Relaxed crystal structures

CsNp2Se6 (C2/m), relaxed in r2SCAN+rVV10:
{"group": "C2/m", "cell": {"a": 23.712, "b": 4.174, "c": 5.622, "beta": 93.42}, "sites": [["Cs", "2a", 0, 0, 0], ["Np", "4i", 0.189, 0, 0.2375], ["Se", "4i", 0.2257, 0, 0.7419], ["Se", "4i", 0.3775, 0, 0.0214], ["Se", "4i", 0.3947, 0, 0.6067]]}

Np2Se5 (P42/nmc), relaxed in r2SCAN+rVV10:
{"group": "P4_2/nmc", "origin": 1, "cell": {"a": 5.468, "c": 10.828}, "sites": [["Np", "4d", 0, 0.5, 0.1008], ["Se", "2a", 0, 0, 0], ["Se", "8g", 0, 0.2419, 0.3529]]}

CsTh2Se6 (Immm), relaxed in r2SCAN+rVV10:
{"group": "Immm", "cell": {"a": 4.212, "b": 5.531, "c": 24.082}, "sites": [["Cs", "2a", 0, 0, 0], ["Th", "4i", 0, 0, 0.1831], ["Se", "4j", 0.5, 0, 0.2702], ["Se", "8l", 0, 0.25, 0.3857]]}

CsU2Se6 (Immm), relaxed in r2SCAN+rVV10:
{"group": "Immm", "cell": {"a": 4.054, "b": 5.495, "c": 23.868}, "sites": [["Cs", "2a", 0, 0, 0], ["U", "4i", 0, 0, 0.1844], ["Se", "4j", 0.5, 0, 0.2701], ["Se", "8l", 0, 0.2496, 0.3836]]}

Np2Se4S (P42/nmc), relaxed in r2SCAN+rVV10:
{"group": "P4_2/nmc", "origin": 1, "cell": {"a": 5.386, "c": 10.857}, "sites": [["Np", "4d", 0, 0.5, 0.0956], ["S", "2a", 0, 0, 0], ["Se", "8g", 0, 0.2436, 0.3512]]}

CsZr2Se6 (Immm), relaxed in r2SCAN+rVV10:
{"group": "Immm", "cell": {"a": 3.798, "b": 5.332, "c": 23.586}, "sites": [["Cs", "2a", 0, 0, 0], ["Zr", "4i", 0, 0, 0.1854], ["Se", "4j", 0.5, 0, 0.2691], ["Se", "8l", 0, 0.2523, 0.3806]]}

CsHf2Se6 (Immm), relaxed in r2SCAN+rVV10:
{"group": "Immm", "cell": {"a": 3.765, "b": 5.329, "c": 23.479}, "sites": [["Cs", "2a", 0, 0, 0], ["Hf", "4i", 0, 0, 0.1856], ["Se", "4j", 0.5, 0, 0.2687], ["Se", "8l", 0, 0.2518, 0.3799]]}

CsHf2Se6 (Immm), relaxed in r2SCAN+rVV10:
{"group": "Immm", "cell": {"a": 3.782, "b": 5.358, "c": 23.059}, "sites": [["Cs", "2d", 0.5, 0, 0.5], ["Hf", "4i", 0, 0, 0.1844], ["Se", "4j", 0.5, 0, 0.2688], ["Se", "8l", 0, 0.255, 0.3816]]}

CsLu2Se6 (Immm), relaxed in r2SCAN+rVV10:
{"group": "Immm", "cell": {"a": 3.867, "b": 5.262, "c": 24.51}, "sites": [["Cs", "2a", 0, 0, 0], ["Lu", "4i", 0, 0, 0.1857], ["Se", "4j", 0.5, 0, 0.2685], ["Se", "8l", 0, 0.2499, 0.3856]]}

CsHf2Se6 (Immm), relaxed in HSE06:
{"group": "Immm", "cell": {"a": 3.785, "b": 5.343, "c": 23.619}, "sites": [["Cs", "2a", 0, 0, 0], ["Hf", "4i", 0, 0, 0.1858], ["Se", "4j", 0.5, 0, 0.2685], ["Se", "8l", 0, 0.2518, 0.3786]]}

NpSe2 (Immm), relaxed in r2SCAN+rVV10:
{"group": "Immm", "cell": {"a": 4.068, "b": 5.543, "c": 13.404}, "sites": [["Np", "4i", 0, 0, 0.141], ["Se", "4j", 0.5, 0, 0.2936], ["Se", "4h", 0, 0.251, 0.5]]}
